Relaxed structures: F-43m GaN(110) on P41212 TeO2(101)

6 cells of GaN(110) on 2 of TeO2(101), with [001] along [10-1]; the film is strained by +0.1% and −0.2% in the plane and +0.2% along its normal. The learned potential PET-MAD placed the film on the substrate, for up to three pairs of terminations. DFT then relaxed up to 6 Å on each side of the interface, with the rest of the substrate held and the rest of the film rigid, and the same atoms of each slab alone.

The strained slab of F-43m GaN(110) alone (72 Ga and 72 N atoms), relaxed in r2SCAN+rVV10:
144
Lattice="0 8.9761 0 -9.5518 0 0 0 0 30.72" pbc="T T F"
N -8.331 0.869 6.6
N -5.147 0.869 6.6
N -1.963 0.869 6.6
N -8.331 5.357 6.6
N -5.147 5.357 6.6
N -1.963 5.357 6.6
Ga -6.739 1.764 6.824
Ga -3.555 1.764 6.824
Ga -0.371 1.764 6.824
Ga -6.739 6.252 6.824
Ga -3.555 6.252 6.824
Ga -0.371 6.252 6.824
N -6.739 3.115 8.2
N -3.555 3.115 8.2
N -0.371 3.115 8.2
Ga -8.331 4.213 8.162
Ga -5.148 4.212 8.162
Ga -1.963 4.212 8.162
N -6.74 7.603 8.2
N -3.556 7.603 8.2
N -0.372 7.603 8.2
Ga -8.332 8.7 8.162
Ga -5.148 8.7 8.162
Ga -1.964 8.7 8.162
N -8.332 0.854 9.792
N -5.148 0.854 9.792
N -1.964 0.854 9.792
Ga -6.74 1.975 9.811
Ga -3.556 1.974 9.811
Ga -0.372 1.974 9.811
N -8.332 5.342 9.792
N -5.148 5.342 9.792
N -1.964 5.342 9.792
Ga -6.74 6.463 9.811
Ga -3.556 6.463 9.811
Ga -0.372 6.463 9.811
N -6.74 3.106 11.385
N -3.556 3.105 11.385
N -0.372 3.105 11.384
Ga -8.332 4.226 11.378
Ga -5.148 4.226 11.378
Ga -1.964 4.226 11.378
N -6.74 7.593 11.385
N -3.556 7.593 11.385
N -0.372 7.594 11.385
Ga -8.332 8.714 11.378
Ga -5.148 8.714 11.378
Ga -1.964 8.714 11.378
N -8.332 0.858 12.969
N -5.149 0.858 12.969
N -1.965 0.858 12.969
Ga -6.74 1.98 12.969
Ga -3.556 1.98 12.969
Ga -0.373 1.98 12.969
N -8.332 5.346 12.969
N -5.149 5.346 12.969
N -1.965 5.346 12.969
Ga -6.74 6.468 12.969
Ga -3.556 6.468 12.969
Ga -0.373 6.468 12.969
N -6.74 3.102 14.562
N -3.556 3.102 14.562
N -0.373 3.102 14.562
Ga -8.332 4.224 14.562
Ga -5.149 4.224 14.562
Ga -1.965 4.224 14.562
N -6.74 7.59 14.562
N -3.556 7.59 14.562
N -0.373 7.59 14.562
Ga -8.332 8.712 14.562
Ga -5.149 8.712 14.562
Ga -1.965 8.712 14.562
N -8.332 0.858 16.154
N -5.149 0.858 16.154
N -1.965 0.858 16.154
Ga -6.74 1.98 16.154
Ga -3.556 1.98 16.154
Ga -0.373 1.98 16.154
N -8.332 5.346 16.154
N -5.149 5.346 16.154
N -1.965 5.346 16.154
Ga -6.74 6.468 16.154
Ga -3.556 6.468 16.154
Ga -0.373 6.468 16.154
N -6.74 3.102 17.746
N -3.556 3.102 17.746
N -0.373 3.102 17.746
Ga -8.332 4.224 17.746
Ga -5.149 4.224 17.746
Ga -1.965 4.224 17.746
N -6.74 7.59 17.746
N -3.556 7.59 17.746
N -0.373 7.59 17.746
Ga -8.332 8.712 17.746
Ga -5.149 8.712 17.746
Ga -1.965 8.712 17.746
N -8.332 0.858 19.338
N -5.149 0.858 19.338
N -1.965 0.858 19.338
Ga -6.74 1.98 19.338
Ga -3.556 1.98 19.338
Ga -0.373 1.98 19.338
N -8.332 5.346 19.338
N -5.149 5.346 19.338
N -1.965 5.346 19.338
Ga -6.74 6.468 19.338
Ga -3.556 6.468 19.338
Ga -0.373 6.468 19.338
N -6.74 3.092 20.932
N -3.556 3.092 20.932
N -0.372 3.092 20.932
Ga -8.332 4.214 20.905
Ga -5.148 4.214 20.905
Ga -1.964 4.214 20.905
N -6.74 7.58 20.932
N -3.556 7.58 20.932
N -0.372 7.58 20.932
Ga -8.332 8.702 20.905
Ga -5.148 8.702 20.905
Ga -1.964 8.702 20.905
N -8.331 0.866 22.518
N -5.147 0.866 22.518
N -1.963 0.866 22.518
N -8.331 5.354 22.518
N -5.147 5.354 22.518
N -1.963 5.354 22.518
Ga -6.738 1.964 22.557
Ga -3.555 1.964 22.557
Ga -0.371 1.964 22.557
Ga -6.738 6.452 22.557
Ga -3.555 6.452 22.557
Ga -0.371 6.452 22.557
Ga -8.33 4.006 23.889
Ga -5.146 4.006 23.889
Ga -1.962 4.006 23.889
Ga -8.33 8.494 23.889
Ga -5.146 8.494 23.889
Ga -1.962 8.494 23.889
N -6.738 3.113 24.117
N -3.554 3.113 24.117
N -0.37 3.113 24.117
N -6.738 7.601 24.117
N -3.554 7.601 24.117
N -0.37 7.601 24.117
